Relaxed point defects in TeMg2O5 (Cmcm)

Each is one defect in a periodic cell, named by the atoms that it adds and removes. Nearby atoms may have rearranged, and its site needn't be the most stable one. Unless it was free, the lattice is the bulk crystal's, which may come from another functional.

O in place of one Mg atom (Mg19O51Te10, charge +2), loosely relaxed in r2SCAN:
80
Lattice="0 0 -9.8924 0 10.1622 0 9.6881 5.0811 0" pbc="T T T"
Mg 7.707 8.787 -9.263
Mg 1.992 3.712 -9.206
Mg 5.804 3.707 -9.214
Mg 3.882 8.754 -9.22
O 9.663 8.1 -9.062
Mg 9.672 13.816 -9.15
O 3.898 3.101 -8.888
O 1.928 8.144 -8.914
O 5.836 8.183 -8.86
O 7.73 13.233 -8.904
O 5.849 5.624 -8.75
O 3.857 10.69 -8.757
O 1.919 5.591 -8.677
O 7.74 10.679 -8.736
O 0.021 0.433 -8.401
Te 0.018 2.011 -7.462
O 1.942 2.373 -7.49
Te 1.946 6.936 -7.402
Te 5.801 6.914 -7.414
O 3.871 7.381 -7.439
Te 3.898 11.99 -7.438
Te 7.74 11.986 -7.419
O 5.809 12.459 -7.404
O 9.684 12.451 -7.398
O 7.782 7.334 -7.342
O 0.024 3.335 -6.149
O 5.762 5.605 -6.104
O 3.895 10.665 -6.139
O 7.712 10.698 -6.088
O 1.988 5.677 -6.039
O 1.927 8.233 -5.982
O 7.761 13.282 -5.967
O 3.857 3.048 -5.925
O 5.806 8.17 -5.948
O 0.473 0.671 -5.793
Mg 1.967 3.764 -5.749
Mg 5.812 3.69 -5.634
Mg 0.004 8.688 -5.646
Mg 7.761 8.747 -5.568
Mg 3.862 8.755 -5.623
O 0.507 1.236 -4.521
Mg 3.981 11.517 -4.35
O 1.731 1.777 -4.269
Mg 5.787 6.495 -4.284
Mg 7.733 11.574 -4.291
Mg 1.944 6.451 -4.21
O 7.676 7.178 -4.002
O 5.839 12.153 -3.956
O 3.842 7.055 -3.917
O 9.665 12.146 -3.906
O 1.846 4.418 -3.848
O 5.8 4.555 -3.806
O 0.034 9.443 -3.817
O 3.797 9.629 -3.796
O 7.86 9.688 -3.773
O 3.715 2.695 -2.719
Te 5.79 3.247 -2.5
O 5.785 7.926 -2.487
Te 3.862 8.325 -2.46
Te 7.75 8.335 -2.498
Te 1.881 3.313 -2.371
O 1.907 7.821 -2.404
O 7.737 12.97 -2.401
Te 9.68 13.357 -2.354
O 0.023 2.877 -2.299
O 5.687 4.532 -1.166
O 7.675 9.629 -1.165
O 2.059 4.626 -1.123
O 7.723 7.037 -1.059
O 0.003 9.643 -1.09
O 3.824 9.629 -1.149
O 5.721 12.135 -1.069
O 1.946 1.99 -0.995
O 3.891 7.086 -0.974
O 9.66 12.104 -0.929
Mg 5.8 6.469 -0.69
Mg 9.651 6.513 -0.684
Mg 3.855 11.514 -0.682
Mg 7.678 11.549 -0.657
Mg 1.968 6.54 -0.576

O in place of one Mg atom (Mg19O51Te10, charge -2), loosely relaxed in r2SCAN:
80
Lattice="0 0 -9.8924 0 10.1622 0 9.6881 5.0811 0" pbc="T T T"
Mg 3.848 8.748 -9.265
Mg 1.925 3.646 -9.221
Mg 5.813 3.672 -9.242
Mg 7.717 8.739 -9.234
Mg 9.677 13.863 -9.211
O 9.656 8.153 -8.957
O 3.893 3.08 -8.944
O 1.921 8.14 -8.9
O 5.759 8.175 -8.888
O 7.758 13.248 -8.902
O 0.004 0.538 -8.781
O 3.863 10.669 -8.77
O 7.782 10.678 -8.756
O 1.901 5.582 -8.691
O 5.775 5.6 -8.741
O 1.958 2.249 -7.496
O 7.699 7.377 -7.491
Te 3.89 12.001 -7.465
O 5.836 12.448 -7.497
Te 1.917 6.914 -7.388
Te 5.813 6.918 -7.419
Te 9.66 6.932 -7.436
O 3.855 7.355 -7.398
Te 7.749 11.976 -7.426
O 9.678 12.429 -7.42
O 9.5 5.633 -6.189
O 9.676 8.369 -6.197
O 4.09 10.678 -6.167
O 3.917 3.164 -6.088
O 5.822 5.605 -6.1
O 7.695 10.663 -6.11
O 1.96 5.624 -6.047
O 1.913 8.235 -5.988
O 5.806 8.152 -5.927
O 7.747 13.227 -5.946
Mg 1.901 3.624 -5.671
Mg 3.866 8.762 -5.653
Mg 5.822 3.686 -5.637
Mg 9.667 13.984 -5.609
Mg 7.81 8.701 -5.532
O 2.129 1.829 -4.736
Mg 5.831 6.496 -4.27
Mg 3.96 11.482 -4.318
Mg 7.755 11.571 -4.305
Mg 1.9 6.385 -4.198
O 5.815 12.149 -3.979
O 3.832 7 -3.926
O 7.714 7.168 -3.918
O 9.676 12.038 -3.89
O 1.866 4.417 -3.813
O 5.768 4.545 -3.803
O 3.871 9.58 -3.828
O 7.756 9.694 -3.753
O 9.599 14.642 -3.782
O 1.526 1.667 -3.415
O 3.814 2.718 -2.551
Te 5.765 3.227 -2.49
O 1.926 7.822 -2.453
O 5.744 7.848 -2.475
Te 3.844 8.292 -2.48
Te 7.725 8.347 -2.455
Te 9.651 13.387 -2.48
Te 1.847 3.262 -2.359
O 7.693 12.919 -2.434
O 9.625 8.278 -2.015
O 5.751 4.546 -1.171
O 3.796 9.641 -1.194
O 2.142 4.622 -1.139
O 0.005 9.602 -1.133
O 7.44 9.633 -1.13
O 7.689 7.048 -1.001
O 5.75 12.147 -1.008
O 9.657 12.106 -1.008
O 3.851 7.091 -0.948
O 1.917 2.059 -0.844
Mg 5.778 6.479 -0.672
Mg 9.643 6.501 -0.673
Mg 7.706 11.546 -0.687
Mg 3.825 11.558 -0.674
Mg 1.913 6.512 -0.608

O in place of one Mg atom (Mg19O51Te10, charge +1, atomic moments summing to 0.9 μB), loosely relaxed in r2SCAN:
80
Lattice="0 0 -9.8924 0 10.1622 0 9.6881 5.0811 0" pbc="T T T"
Mg 7.719 8.763 -9.274
Mg 1.982 3.698 -9.228
Mg 5.809 3.696 -9.225
Mg 3.882 8.745 -9.228
Mg 9.674 13.813 -9.163
O 9.675 8.092 -9.045
O 3.898 3.095 -8.898
O 1.926 8.147 -8.908
O 5.832 8.174 -8.866
O 7.735 13.229 -8.905
O 3.852 10.684 -8.757
O 1.897 5.586 -8.69
O 5.853 5.614 -8.748
O 7.757 10.669 -8.735
O 0.018 0.437 -8.409
O 1.953 2.368 -7.484
Te 0.028 2.002 -7.437
Te 1.943 6.93 -7.406
Te 5.808 6.91 -7.412
O 3.869 7.367 -7.447
Te 3.895 11.991 -7.439
Te 7.744 11.981 -7.418
O 9.686 12.434 -7.399
O 5.814 12.455 -7.417
O 7.782 7.324 -7.343
O 0.019 3.362 -6.164
O 5.767 5.597 -6.103
O 3.902 10.659 -6.144
O 7.69 10.697 -6.084
O 2.007 5.664 -6.049
O 1.927 8.225 -5.981
O 5.798 8.166 -5.951
O 7.767 13.29 -5.975
O 3.869 3.052 -5.932
O 0.504 0.708 -5.817
Mg 1.967 3.752 -5.714
Mg 5.818 3.681 -5.629
Mg 0.01 8.715 -5.596
Mg 3.865 8.745 -5.615
Mg 7.755 8.74 -5.546
O 0.515 1.327 -4.516
Mg 3.963 11.513 -4.353
Mg 5.792 6.496 -4.281
Mg 7.749 11.565 -4.276
O 1.819 1.873 -4.227
Mg 1.927 6.463 -4.22
O 7.672 7.157 -3.987
O 5.834 12.149 -3.963
O 3.838 7.057 -3.926
O 9.672 12.148 -3.913
O 1.856 4.464 -3.834
O 5.79 4.552 -3.805
O 3.807 9.628 -3.796
O 7.845 9.685 -3.768
O 9.633 14.592 -3.786
O 3.742 2.709 -2.693
Te 5.78 3.24 -2.5
O 5.771 7.902 -2.473
Te 3.862 8.32 -2.462
Te 7.741 8.319 -2.507
Te 1.874 3.298 -2.408
O 1.91 7.84 -2.419
O 7.723 12.96 -2.405
Te 9.668 13.368 -2.376
O 0.015 2.897 -2.282
O 5.69 4.534 -1.169
O 3.823 9.63 -1.151
O 7.647 9.618 -1.167
O 2.064 4.605 -1.139
O 0.009 9.632 -1.075
O 5.727 12.134 -1.057
O 1.948 1.981 -1.018
O 7.722 7.037 -1.04
O 3.874 7.083 -0.968
O 9.659 12.103 -0.952
Mg 5.797 6.475 -0.687
Mg 9.65 6.495 -0.683
Mg 3.852 11.521 -0.682
Mg 7.689 11.535 -0.668
Mg 1.948 6.522 -0.6

O in place of one Mg atom (Mg19O51Te10, charge -1, atomic moments summing to 0.9 μB), loosely relaxed in r2SCAN:
80
Lattice="0 0 -9.8924 0 10.1622 0 9.6881 5.0811 0" pbc="T T T"
Mg 3.848 8.76 -9.252
Mg 1.928 3.676 -9.197
Mg 5.804 3.694 -9.222
Mg 7.711 8.753 -9.233
Mg 9.664 13.859 -9.223
O 9.659 8.154 -8.984
O 3.887 3.123 -8.882
O 1.915 8.158 -8.892
O 5.764 8.189 -8.88
O 7.734 13.254 -8.891
O 5.778 5.618 -8.754
O 9.647 5.616 -8.774
O 3.866 10.696 -8.778
O 1.909 5.598 -8.686
O 7.735 10.688 -8.748
O 1.953 2.291 -7.48
Te 9.651 6.944 -7.456
O 7.702 7.357 -7.476
Te 1.912 6.926 -7.386
Te 5.797 6.919 -7.423
O 3.847 7.367 -7.396
Te 3.882 11.994 -7.448
Te 7.739 11.986 -7.419
O 9.67 12.425 -7.436
O 5.809 12.47 -7.433
O 9.673 5.668 -6.165
O 9.661 8.387 -6.222
O 4.002 10.646 -6.169
O 5.783 5.596 -6.113
O 7.694 10.682 -6.096
O 1.96 5.629 -6.047
O 1.897 8.218 -5.966
O 7.756 13.253 -5.95
O 3.87 3.055 -5.939
O 5.8 8.149 -5.934
Mg 1.874 3.661 -5.738
Mg 5.817 3.682 -5.63
Mg 3.857 8.733 -5.642
Mg 9.666 14.001 -5.607
Mg 7.793 8.707 -5.543
O 1.876 1.678 -4.758
Mg 4.011 11.489 -4.358
Mg 5.816 6.493 -4.284
Mg 7.775 11.564 -4.286
Mg 1.901 6.396 -4.206
O 5.838 12.147 -3.962
O 1.868 4.351 -3.851
O 3.833 7.013 -3.923
O 7.684 7.163 -3.948
O 5.782 4.545 -3.806
O 3.868 9.595 -3.829
O 7.776 9.684 -3.761
O 9.683 12.022 -3.849
O 9.62 14.647 -3.785
O 1.766 1.521 -3.447
O 3.802 2.734 -2.594
Te 5.787 3.238 -2.486
O 5.747 7.88 -2.458
Te 3.846 8.306 -2.476
Te 7.724 8.333 -2.479
Te 9.663 13.392 -2.466
O 1.928 7.834 -2.441
O 7.702 12.937 -2.418
Te 1.875 3.293 -2.336
O 9.669 8.084 -2.18
O 5.728 4.547 -1.165
O 3.795 9.647 -1.187
O 2.074 4.658 -1.131
O 0.016 9.622 -1.139
O 7.578 9.631 -1.144
O 7.692 7.052 -1.019
O 5.744 12.149 -1.016
O 9.66 12.136 -0.978
O 1.946 2.061 -0.875
O 3.851 7.102 -0.948
Mg 5.774 6.488 -0.681
Mg 9.628 6.495 -0.677
Mg 3.851 11.543 -0.689
Mg 7.713 11.554 -0.681
Mg 1.917 6.56 -0.587

O in place of one Te atom (Mg20O51Te9, charge +2), loosely relaxed in r2SCAN:
80
Lattice="0 0 -9.8924 0 10.1622 0 9.6881 5.0811 0" pbc="T T T"
Mg 2.095 3.649 -9.265
O 9.042 7.34 -9.343
Mg 9.687 13.454 -9.305
Mg 5.888 3.721 -9.193
O 9.64 8.492 -9.245
Mg 3.832 8.778 -9.214
Mg 7.547 8.854 -9.011
O 3.992 3.091 -8.936
O 5.717 8.144 -8.937
O 1.924 8.152 -8.88
O 1.925 5.569 -8.765
O 7.698 10.753 -8.767
O 7.784 13.324 -8.807
O 5.91 5.629 -8.717
O 3.891 10.701 -8.736
O 2.022 2.491 -7.507
Te 1.95 6.866 -7.429
Te 5.818 6.938 -7.395
O 0.005 7.285 -7.443
O 3.853 7.322 -7.418
Te 3.867 12.022 -7.424
Te 7.739 12.003 -7.4
O 5.836 12.443 -7.368
O 7.627 7.617 -7.305
O 0.071 1.838 -6.708
O 0.042 0.679 -6.107
O 1.916 5.572 -6.108
O 5.834 5.612 -6.092
O 3.766 10.696 -6.115
O 7.779 10.659 -6.11
O 1.911 8.135 -5.95
O 3.951 3.071 -5.898
O 5.691 8.174 -5.878
O 7.795 13.233 -5.902
O 0.053 2.85 -5.751
Mg 2.064 3.667 -5.711
Mg 5.851 3.688 -5.605
Mg 7.617 8.75 -5.606
Mg 3.803 8.783 -5.618
Mg 0.019 8.554 -5.503
Mg 1.958 6.421 -4.283
Mg 5.769 6.461 -4.285
Mg 3.927 11.546 -4.297
Mg 7.753 11.556 -4.299
Mg 0.017 1.393 -4.138
O 0.019 7.057 -3.958
O 7.741 7.064 -3.994
O 1.973 1.897 -3.908
O 1.926 4.484 -3.859
O 3.854 7.043 -3.913
O 5.853 12.143 -3.932
O 5.858 4.551 -3.78
O 3.882 9.617 -3.789
O 7.773 9.639 -3.771
O 0.008 9.631 -3.747
O 0.013 2.751 -2.511
O 3.91 2.785 -2.487
Te 1.998 3.221 -2.508
Te 5.845 3.242 -2.471
O 5.832 7.851 -2.451
Te 0.011 8.268 -2.452
Te 3.873 8.317 -2.467
Te 7.741 8.292 -2.508
O 7.793 12.935 -2.456
O 1.921 7.851 -2.45
O 2.002 4.526 -1.196
O 7.798 6.837 -1.194
Mg 0.116 1.256 -1.072
O 5.842 4.534 -1.137
O 7.744 9.468 -1.071
O 3.846 9.62 -1.149
O 1.967 1.971 -1.014
O 3.871 7.046 -1.022
O 0.045 9.526 -1.04
O 5.851 12.112 -1.038
O 9.687 12.057 -0.997
Mg 1.981 6.422 -0.697
Mg 7.728 11.444 -0.746
Mg 3.932 11.541 -0.666
Mg 5.775 6.466 -0.636

O in place of one Te atom (Mg20O51Te9, charge -2, atomic moments summing to 1.7 μB), loosely relaxed in r2SCAN:
80
Lattice="0 0 -9.8924 0 10.1622 0 9.6881 5.0811 0" pbc="T T T"
O 0 3.143 -9.362
Mg -0.001 8.587 -9.261
Mg 1.875 3.625 -9.156
Mg 5.832 3.73 -9.207
Mg 7.812 8.705 -9.156
Mg 3.858 8.812 -9.207
O 3.942 3.114 -8.976
O 5.746 8.192 -8.979
O 1.93 8.166 -8.897
O 7.758 13.245 -8.897
O 1.957 5.602 -8.745
O 5.839 5.648 -8.725
O 3.852 10.73 -8.725
O 7.737 10.681 -8.745
O 9.685 5.411 -8.561
O 0.005 1.065 -7.423
O 2.023 2.478 -7.417
Te 1.974 6.905 -7.422
Te 5.886 7.006 -7.422
O 0.001 7.318 -7.419
O 3.866 7.405 -7.426
O 7.668 7.557 -7.418
Te 7.717 11.984 -7.421
Te 3.805 12.086 -7.421
O 5.823 12.485 -7.426
O 9.682 5.419 -6.273
O 1.963 5.604 -6.096
O 5.834 5.649 -6.118
O 3.855 10.731 -6.116
O 7.729 10.682 -6.097
O 3.948 3.115 -5.867
O 1.932 8.169 -5.948
O 5.741 8.194 -5.866
O 7.757 13.246 -5.946
Mg 1.886 3.627 -5.679
Mg 7.803 8.705 -5.681
Mg 5.834 3.732 -5.632
Mg 0 8.593 -5.584
Mg 3.857 8.814 -5.632
O 0.001 3.157 -5.485
Mg 0 1.5 -4.403
Mg 1.944 6.433 -4.269
Mg 5.782 6.523 -4.312
Mg 7.744 11.511 -4.269
Mg 3.905 11.606 -4.311
O 1.975 1.922 -3.908
O 7.712 7.001 -3.908
O 0 7.095 -3.944
O 3.833 7.073 -3.924
O 5.855 12.153 -3.923
O 1.989 4.522 -3.789
O 5.815 4.575 -3.798
O 7.698 9.6 -3.791
O 0 9.675 -3.846
O 3.872 9.657 -3.798
O 3.908 2.8 -2.476
Te 1.938 3.202 -2.475
Te 5.813 3.27 -2.475
O 1.912 7.934 -2.476
O 5.78 7.879 -2.477
O 9.687 7.886 -2.479
Te 7.749 8.282 -2.475
Te 0 8.396 -2.475
Te 3.875 8.351 -2.475
O 7.776 13.015 -2.475
O 1.988 4.516 -1.155
O 7.695 9.594 -1.155
O 1.974 1.911 -1.055
O 5.811 4.571 -1.148
O 7.713 6.989 -1.057
O -0.001 9.672 -1.102
O 3.873 9.653 -1.149
O 0.001 7.092 -1.008
O 3.833 7.068 -1.03
O 5.855 12.149 -1.03
Mg 1.944 6.429 -0.681
Mg 7.744 11.507 -0.682
Mg 0 1.498 -0.555
Mg 5.784 6.521 -0.64
Mg 3.903 11.603 -0.64

O in place of one Te atom (Mg20O51Te9, charge -4), loosely relaxed in r2SCAN:
80
Lattice="0 0 -9.8924 0 10.1622 0 9.6881 5.0811 0" pbc="T T T"
O 9.669 8.319 -9.417
Mg 5.822 3.743 -9.198
Mg 0.017 8.677 -9.243
Mg 3.853 8.815 -9.21
Mg 1.796 3.611 -9.149
Mg 7.867 8.742 -9.145
O 3.929 3.115 -8.984
O 5.742 8.202 -8.999
O 1.948 8.117 -8.924
O 7.765 13.287 -8.893
O 1.982 5.585 -8.736
O 5.835 5.663 -8.72
O 3.896 10.73 -8.724
O 7.702 10.726 -8.745
O 0.314 0.321 -8.617
O 2.007 2.46 -7.417
O 9.245 5.798 -7.448
Te 1.978 6.891 -7.422
Te 5.898 7.031 -7.417
O 0.007 7.319 -7.417
O 3.876 7.422 -7.429
O 7.629 7.643 -7.404
Te 7.713 12.025 -7.421
Te 3.766 12.091 -7.42
O 5.816 12.53 -7.424
O 0.269 0.331 -6.245
O 1.999 5.59 -6.104
O 5.824 5.661 -6.117
O 3.893 10.732 -6.115
O 7.689 10.724 -6.096
O 3.933 3.119 -5.86
O 1.947 8.125 -5.924
O 7.763 13.284 -5.946
O 5.724 8.201 -5.837
Mg 1.807 3.617 -5.686
Mg 7.859 8.74 -5.669
Mg 5.823 3.742 -5.632
Mg 0.015 8.686 -5.612
Mg 3.845 8.82 -5.625
O 9.674 8.351 -5.416
Mg 0.015 1.533 -4.595
Mg 1.942 6.426 -4.284
Mg 5.796 6.551 -4.314
Mg 7.749 11.516 -4.262
Mg 3.893 11.624 -4.316
O 1.974 1.924 -3.897
O 7.718 7.006 -3.903
O 0.001 7.076 -3.931
O 3.835 7.074 -3.929
O 5.853 12.171 -3.941
O 2.084 4.533 -3.782
O 5.813 4.589 -3.792
O 7.603 9.62 -3.771
O 3.861 9.663 -3.79
O 9.687 14.754 -3.836
O 3.922 2.78 -2.475
O 0.004 2.887 -2.473
Te 1.925 3.213 -2.477
Te 5.807 3.271 -2.474
O 1.924 7.921 -2.474
O 5.771 7.863 -2.476
Te 3.88 8.341 -2.473
Te 7.77 8.284 -2.474
Te 0.004 8.397 -2.479
O 7.766 13.002 -2.48
O 2.071 4.524 -1.16
O 7.609 9.602 -1.16
O 3.867 9.657 -1.152
O 1.976 1.911 -1.07
O 5.808 4.58 -1.147
O 7.722 6.974 -1.078
O 9.684 14.75 -1.123
O 3.838 7.069 -1.021
O 5.856 12.158 -1.02
O 9.686 12.157 -1.02
Mg 1.942 6.422 -0.667
Mg 7.75 11.505 -0.692
Mg 5.802 6.546 -0.634
Mg 3.892 11.62 -0.633
Mg 0.019 1.52 -0.376

O in place of one Te atom (Mg20O51Te9, charge +1, atomic moments summing to 2.6 μB), loosely relaxed in r2SCAN:
80
Lattice="0 0 -9.8924 0 10.1622 0 9.6881 5.0811 0" pbc="T T T"
Mg 0.002 8.375 -9.3
Mg 2.209 3.684 -9.233
Mg 5.913 3.726 -9.226
Mg 3.791 8.815 -9.249
Mg 7.449 8.862 -9.137
O 4.076 3.079 -8.992
O 0.006 3.467 -9.04
O 9.381 7.321 -9.015
O 5.632 8.156 -8.983
O 1.918 8.167 -8.866
O 1.977 5.594 -8.769
O 5.877 5.637 -8.752
O 7.701 10.743 -8.784
O 7.792 13.318 -8.807
O 3.879 10.712 -8.745
O 2.085 2.539 -7.528
O 0.009 7.268 -7.467
O 7.606 7.639 -7.483
Te 1.955 6.874 -7.417
Te 5.808 6.956 -7.44
O 3.847 7.327 -7.368
Te 7.739 11.987 -7.402
Te 3.86 12.052 -7.441
O 5.855 12.437 -7.35
O 0.045 1.696 -6.643
O 1.885 5.559 -6.112
O 5.867 5.622 -6.131
O 7.811 10.631 -6.126
O 3.792 10.707 -6.138
O 9.647 5.647 -5.977
O 3.968 3.076 -5.877
O 1.897 8.14 -5.947
O 5.731 8.179 -5.916
O 7.806 13.206 -5.895
O 0.039 2.782 -5.726
Mg 2.03 3.625 -5.744
Mg 3.819 8.791 -5.651
Mg 5.859 3.69 -5.627
Mg 7.688 8.692 -5.648
Mg 0.014 8.592 -5.491
Mg 1.943 6.397 -4.282
Mg 5.768 6.463 -4.31
Mg 7.761 11.521 -4.305
Mg 3.92 11.552 -4.32
Mg 0.002 1.398 -4.106
O 7.721 7.041 -3.981
O 1.97 1.863 -3.865
O 1.911 4.457 -3.861
O 3.832 7.034 -3.928
O 0.017 7.059 -3.942
O 5.859 12.123 -3.929
O 5.848 4.539 -3.802
O 3.858 9.615 -3.824
O 7.793 9.602 -3.803
O 9.685 14.712 -3.713
O 0 2.747 -2.494
O 3.903 2.781 -2.468
Te 1.985 3.204 -2.496
Te 5.837 3.233 -2.481
O 5.794 7.879 -2.502
Te 3.862 8.323 -2.492
Te 7.712 8.278 -2.504
O 1.909 7.862 -2.436
Te 0.006 8.277 -2.431
O 7.794 12.939 -2.447
O 1.991 4.525 -1.19
O 5.845 4.538 -1.165
O 3.829 9.643 -1.185
O 7.74 6.932 -1.129
O 7.721 9.529 -1.124
O 5.859 12.108 -1.053
Mg 0.012 1.309 -1.021
O 1.932 1.98 -0.981
O 0.003 6.99 -0.973
O 3.861 7.053 -1.047
O 0.022 9.553 -1.02
Mg 7.725 11.466 -0.758
Mg 1.989 6.424 -0.707
Mg 5.774 6.469 -0.68
Mg 3.933 11.571 -0.656

O in place of one Te atom (Mg20O51Te9, charge -1, atomic moments summing to 2.5 μB), loosely relaxed in r2SCAN:
80
Lattice="0 0 -9.8924 0 10.1622 0 9.6881 5.0811 0" pbc="T T T"
O 0 3.162 -9.335
Mg 0 8.587 -9.259
Mg 1.97 3.649 -9.163
Mg 5.846 3.73 -9.204
Mg 7.719 8.73 -9.163
Mg 3.844 8.812 -9.204
O 3.958 3.117 -8.97
O 5.732 8.196 -8.973
O 1.928 8.162 -8.897
O 7.761 13.241 -8.897
O 1.954 5.601 -8.748
O 5.87 5.652 -8.725
O 3.821 10.734 -8.727
O 7.741 10.681 -8.748
O 9.68 5.44 -8.569
O 0.009 1.085 -7.422
O 2.024 2.527 -7.42
Te 1.973 6.903 -7.421
Te 5.886 7.004 -7.422
O 0.001 7.316 -7.42
O 3.867 7.388 -7.424
O 7.671 7.608 -7.42
Te 7.718 11.982 -7.421
Te 3.809 12.083 -7.421
O 5.824 12.469 -7.424
O 9.678 5.443 -6.271
O 1.957 5.601 -6.095
O 5.867 5.653 -6.117
O 3.823 10.734 -6.116
O 7.736 10.68 -6.095
O 3.961 3.118 -5.873
O 1.929 8.164 -5.947
O 5.729 8.196 -5.872
O 7.759 13.242 -5.946
Mg 1.972 3.649 -5.675
Mg 7.717 8.728 -5.674
Mg 5.847 3.732 -5.635
Mg 0 8.59 -5.586
Mg 3.844 8.813 -5.635
O 0 3.169 -5.509
Mg -0.001 1.446 -4.343
Mg 1.944 6.443 -4.269
Mg 5.781 6.512 -4.308
Mg 7.744 11.522 -4.27
Mg 3.906 11.593 -4.307
O 1.966 1.929 -3.922
O 7.721 7.009 -3.923
O 0 7.088 -3.949
O 3.841 7.065 -3.917
O 5.847 12.146 -3.917
O 1.933 4.516 -3.797
O 5.815 4.569 -3.799
O 7.752 9.596 -3.797
O -0.001 9.661 -3.843
O 3.872 9.65 -3.799
O 3.892 2.812 -2.475
Te 1.934 3.199 -2.476
Te 5.817 3.266 -2.475
O 9.686 7.847 -2.478
O 1.911 7.924 -2.477
O 5.795 7.891 -2.475
Te 3.871 8.347 -2.475
Te 7.752 8.28 -2.476
O 7.776 13.004 -2.476
Te 9.687 13.455 -2.477
O 1.929 4.512 -1.15
O 5.813 4.566 -1.148
O 3.872 9.648 -1.149
O 7.753 9.591 -1.149
O -0.001 9.658 -1.108
O 1.965 1.923 -1.035
O 7.722 7.002 -1.036
O 0.001 7.086 -1.006
O 3.84 7.061 -1.036
O 5.848 12.143 -1.036
Mg 1.943 6.44 -0.682
Mg 7.745 11.52 -0.683
Mg 0 1.442 -0.614
Mg 5.782 6.51 -0.643
Mg 3.905 11.592 -0.644

O in place of one Te atom (Mg20O51Te9, charge -3, atomic moments summing to 0.9 μB), loosely relaxed in r2SCAN:
80
Lattice="0 0 -9.8924 0 10.1622 0 9.6881 5.0811 0" pbc="T T T"
O 9.683 8.283 -9.398
Mg 0.021 8.668 -9.261
Mg 1.842 3.619 -9.155
Mg 5.832 3.743 -9.205
Mg 7.845 8.738 -9.16
Mg 3.863 8.823 -9.209
O 3.937 3.126 -8.975
O 5.751 8.208 -8.985
O 1.951 8.152 -8.912
O 7.768 13.273 -8.906
O 1.973 5.603 -8.739
O 5.859 5.665 -8.724
O 3.886 10.739 -8.727
O 7.727 10.714 -8.744
O 0.147 0.368 -8.588
O 2.01 2.461 -7.422
O 9.025 5.505 -7.426
Te 1.98 6.911 -7.421
Te 5.918 7.029 -7.422
O 0.011 7.344 -7.424
O 3.884 7.412 -7.419
O 7.672 7.631 -7.423
Te 7.726 12.02 -7.422
Te 3.781 12.094 -7.421
O 5.827 12.523 -7.42
O 0.133 0.367 -6.255
O 1.969 5.605 -6.1
O 5.862 5.664 -6.12
O 3.885 10.738 -6.116
O 7.731 10.715 -6.1
O 3.936 3.127 -5.866
O 1.949 8.157 -5.935
O 5.755 8.208 -5.857
O 7.769 13.272 -5.938
Mg 1.838 3.62 -5.689
Mg 7.85 8.739 -5.688
Mg 5.832 3.743 -5.64
Mg 0.02 8.668 -5.582
Mg 3.864 8.821 -5.634
O 9.683 8.281 -5.44
Mg 9.68 6.598 -4.476
Mg 1.95 6.435 -4.274
Mg 5.798 6.541 -4.313
Mg 7.754 11.526 -4.27
Mg 3.902 11.62 -4.312
O 1.976 1.919 -3.892
O 7.714 6.998 -3.886
O 0.007 7.097 -3.937
O 3.846 7.076 -3.927
O 5.859 12.163 -3.927
O 2.032 4.527 -3.791
O 5.813 4.584 -3.8
O 7.664 9.614 -3.79
O 0.016 9.686 -3.829
O 3.871 9.664 -3.798
O 0.004 2.846 -2.474
O 3.918 2.797 -2.473
Te 1.938 3.211 -2.474
Te 5.812 3.275 -2.475
O 1.928 7.927 -2.476
O 5.779 7.89 -2.475
Te 7.759 8.293 -2.475
Te 0.014 8.402 -2.475
Te 3.882 8.352 -2.476
O 7.778 13.023 -2.476
O 2.03 4.531 -1.16
O 5.816 4.586 -1.152
O 7.665 9.618 -1.164
O 3.87 9.664 -1.154
O 1.977 1.922 -1.053
O 7.714 7.006 -1.056
O 0.015 9.686 -1.123
O 0.006 7.098 -1.011
O 3.846 7.076 -1.025
O 5.859 12.165 -1.021
Mg 1.951 6.438 -0.671
Mg 7.754 11.529 -0.68
Mg 5.796 6.542 -0.637
Mg 3.902 11.621 -0.638
Mg 9.681 6.598 -0.472

Mg in place of one O atom (Mg21O49Te10, charge +2), loosely relaxed in r2SCAN:
80
Lattice="0 0 -9.8924 0 10.1622 0 9.6881 5.0811 0" pbc="T T T"
Mg 5.792 3.717 -9.179
Mg 3.999 8.682 -9.168
Mg 7.785 8.792 -9.169
Mg 9.585 13.493 -9.204
Mg 1.863 3.738 -9.12
O 9.66 8.071 -9.073
O 3.865 3.078 -8.933
O 5.854 8.205 -8.871
O 1.895 8.374 -8.863
O 1.909 5.733 -8.789
O 3.571 10.692 -8.8
O 7.813 10.73 -8.771
O 7.701 13.318 -8.791
O 5.802 5.639 -8.731
O 3.843 7.418 -7.466
O 5.767 12.341 -7.513
O 1.958 2.383 -7.408
Te 9.661 6.717 -7.442
Te 5.821 6.927 -7.397
Te 1.925 6.964 -7.396
O 7.709 7.377 -7.391
Te 3.818 12.021 -7.421
Te 7.703 11.973 -7.397
O 9.675 12.452 -7.408
O 1.924 5.598 -6.135
O 5.752 5.609 -6.092
O 7.741 10.637 -6.118
O 3.865 10.675 -6.145
O 9.615 5.489 -5.976
O 9.681 8.043 -6.005
O 3.902 3.076 -5.92
O 1.914 8.165 -5.896
O 5.766 8.172 -5.92
O 7.693 13.19 -5.898
Mg 1.906 3.662 -5.629
Mg 5.797 3.716 -5.561
Mg 7.76 8.71 -5.623
Mg 3.851 8.782 -5.593
Mg 9.642 13.803 -5.472
Mg 1.897 6.467 -4.307
Mg 5.763 6.519 -4.296
Mg 9.653 6.536 -4.306
Mg 3.901 11.592 -4.313
Mg 7.742 11.566 -4.32
O 1.941 1.987 -3.96
O 7.702 7.12 -3.981
O 3.806 7.091 -3.908
O 5.848 12.191 -3.893
O 9.661 12.248 -3.89
O 1.906 4.556 -3.777
O 5.811 4.605 -3.758
O 3.837 9.679 -3.766
O 7.779 9.671 -3.803
O 9.68 14.828 -3.588
Te 1.933 3.211 -2.493
O 9.678 7.882 -2.481
O 5.755 7.971 -2.488
Te 3.847 8.359 -2.469
Te 7.702 8.352 -2.51
O 3.865 2.785 -2.443
Te 5.81 3.298 -2.447
O 1.906 7.924 -2.36
Te 9.678 13.459 -2.376
O 7.769 13.092 -2.322
O 1.941 4.447 -1.11
O 5.708 4.57 -1.111
O 7.666 7.014 -1.125
O 7.715 9.603 -1.143
O 3.708 9.685 -1.104
O 1.923 1.812 -1.03
O 3.873 7.133 -0.966
O 5.853 12.168 -1.005
O 9.675 12.176 -0.934
Mg 1.969 6.398 -0.764
Mg 9.554 6.719 -0.773
O 0.165 9.714 -0.848
Mg 5.788 6.488 -0.66
Mg 7.716 11.513 -0.714
Mg 3.987 11.743 -0.661
Mg 1.999 10.113 -0.151
